Relaxed structures: ZnS0.375Te0.625/Cd0.75Mg0.25S on MgSe(001)

Each layer is strained to the substrate's lattice, and an alloy is one quasirandom cell.

Bulk ZnS0.375Te0.625, strained in its (001) plane (ZnS0.375Te0.625), relaxed in r2SCAN+rVV10:
{"group": "Pm", "cell": {"a": 8.392, "b": 8.392, "c": 11.323, "beta": 90.0}, "sites": [["S", "1a", 0.0066, 0, 0.4272], ["S", "1a", 0.4933, 0, 0.9473], ["S", "1a", 0.4942, 0, 0.4289], ["S", "1b", 0.4913, 0.5, 0.429], ["S", "2c", 0.2579, 0.2439, 0.1976], ["Te", "1a", 0.0055, 0, 0.9443], ["Te", "1b", 0.0039, 0.5, 0.4301], ["Te", "1b", 0.0057, 0.5, 0.9461], ["Te", "1b", 0.4935, 0.5, 0.9462], ["Te", "2c", 0.2558, 0.2431, 0.6787], ["Te", "2c", 0.7438, 0.2436, 0.6797], ["Te", "2c", 0.7455, 0.2441, 0.1934], ["Zn", "1a", 0.2535, 0, 0.3125], ["Zn", "1a", 0.2724, 0, 0.8212], ["Zn", "1a", 0.7267, 0, 0.8272], ["Zn", "1a", 0.7492, 0, 0.3336], ["Zn", "1b", 0.2498, 0.5, 0.8049], ["Zn", "1b", 0.2675, 0.5, 0.3009], ["Zn", "1b", 0.727, 0.5, 0.3199], ["Zn", "1b", 0.7486, 0.5, 0.8123], ["Zn", "2c", 0.0015, 0.2272, 0.5487], ["Zn", "2c", 0.0234, 0.2487, 0.0828], ["Zn", "2c", 0.4802, 0.23, 0.0686], ["Zn", "2c", 0.4974, 0.2493, 0.5347]]}

Bulk Cd0.75Mg0.25S, strained in its (001) plane (12 Cd, 4 Mg and 16 S atoms), relaxed in r2SCAN+rVV10:
32
Lattice="8.3919 0 0 0 8.3919 0 0 0 11.217" pbc="T T T"
Cd 4.2 0.008 0.672
Cd 8.388 0.014 0.679
Mg 4.195 4.171 0.691
Cd 8.385 4.184 0.69
S 2.102 0.002 2.105
S 6.291 -0.001 2.113
S 2.153 4.192 2.055
S 6.231 4.196 2.062
Cd 2.129 2.112 3.523
Cd 6.263 2.113 3.52
Cd 2.132 6.279 3.528
Cd 6.261 6.279 3.524
S 8.391 2.101 4.902
S 8.388 6.291 4.916
S 4.198 2.107 5.011
S 4.203 6.299 5.027
Mg 4.213 0.017 6.311
Cd 8.377 0.006 6.344
Mg 4.216 4.196 6.315
Cd 8.377 4.191 6.343
S 2.165 0.004 7.668
S 6.226 0.057 7.725
S 6.233 4.134 7.715
S 2.162 4.195 7.655
Cd 2.124 2.105 9.104
Mg 6.267 2.1 9.102
Cd 2.126 6.29 9.092
Cd 6.263 6.287 9.084
S 8.338 2.101 10.433
S 4.254 2.151 10.513
S 8.39 6.293 10.479
S 4.195 6.228 10.568

A superlattice of the two layers (19 Cd, 5 Mg, 35 S, 13 Te and 24 Zn atoms), relaxed in r2SCAN:
96
Lattice="8.3919 0 0 0 8.3919 0 0 0 33.8535" pbc="T T T"
Zn 4.021 0.036 0.774
Zn 0.203 4.2 0.839
Zn 4.02 4.159 0.785
Zn 0.203 8.388 0.829
Te 6.282 0.017 2.124
Te 6.281 4.178 2.131
S 2.136 0.024 2.197
S 2.136 4.172 2.206
Zn 2.226 6.296 3.398
Zn 2.126 2.097 3.488
Zn 6.14 6.296 3.613
Zn 6.281 2.095 3.679
S 0.042 2.097 4.8
S 4.153 2.097 4.811
S 4.136 6.294 4.828
Te 0.04 6.294 4.897
Zn 4.176 0.009 6.041
Zn 4.176 4.186 6.044
Zn 0.01 0.211 6.211
Zn 0.01 3.984 6.212
Te 2.148 0.061 7.687
Te 6.238 0.058 7.7
Te 2.147 4.133 7.694
Te 6.239 4.136 7.705
Zn 2.082 6.297 9.136
Zn 6.276 6.296 9.211
Zn 2.282 2.093 9.323
Zn 6.096 2.094 9.386
Te 0.041 2.088 10.733
Te 4.137 6.297 10.739
S 4.138 2.093 10.757
Te 0.036 6.301 10.75
Zn 4.03 4.028 12.135
Zn 4.029 0.167 12.152
Zn 0.18 0.011 12.331
Zn 0.186 4.182 12.296
S 2.167 0.053 13.624
Te 6.236 0.055 13.609
S 2.162 4.141 13.598
Te 6.248 4.143 13.573
Zn 2.268 6.281 14.791
Zn 2.121 2.11 14.951
Zn 6.058 6.281 15.026
Zn 6.287 2.117 15.205
Te 0.037 6.293 16.214
S 0.069 2.106 16.25
S 4.129 2.158 16.299
S 4.099 6.234 16.296
Cd 4.15 0.011 17.696
Mg 4.155 4.183 17.721
Cd 0.045 0.126 17.866
Cd 0.048 4.077 17.881
S 6.194 4.172 19.132
S 6.245 0.022 19.183
S 2.212 4.175 19.231
S 2.15 0.017 19.284
Cd 6.255 6.279 20.603
Cd 2.169 2.111 20.727
Cd 6.223 2.112 20.654
Cd 2.139 6.277 20.691
S 8.374 2.101 22.039
S 8.367 6.289 22.049
S 4.218 2.099 22.227
S 4.226 6.292 22.183
Cd 8.376 0.004 23.504
Mg 4.212 4.204 23.503
Cd 8.375 4.19 23.505
Mg 4.211 8.382 23.503
S 6.229 0.058 24.909
S 6.233 4.134 24.898
S 2.158 4.198 24.852
S 2.161 8.39 24.865
Cd 2.137 2.104 26.326
Mg 6.271 2.102 26.288
Cd 2.135 6.288 26.323
Cd 6.262 6.287 26.275
S 8.325 2.101 27.642
S 4.283 2.161 27.744
S 8.376 6.293 27.694
S 4.219 6.236 27.803
Cd 8.341 0.014 29.118
Cd 8.337 4.185 29.131
Cd 4.256 0.019 29.151
Mg 4.243 4.183 29.16
S 2.144 4.194 30.443
S 2.09 0.003 30.498
S 6.246 4.202 30.613
S 6.313 8.39 30.669
Cd 2.078 2.115 31.901
Cd 2.11 6.279 31.909
Cd 6.32 2.116 32.112
Cd 6.3 6.28 32.136
S 4.112 2.102 33.429
S 0.096 2.107 33.495
S 0.103 6.286 33.49
S 4.112 6.291 33.486
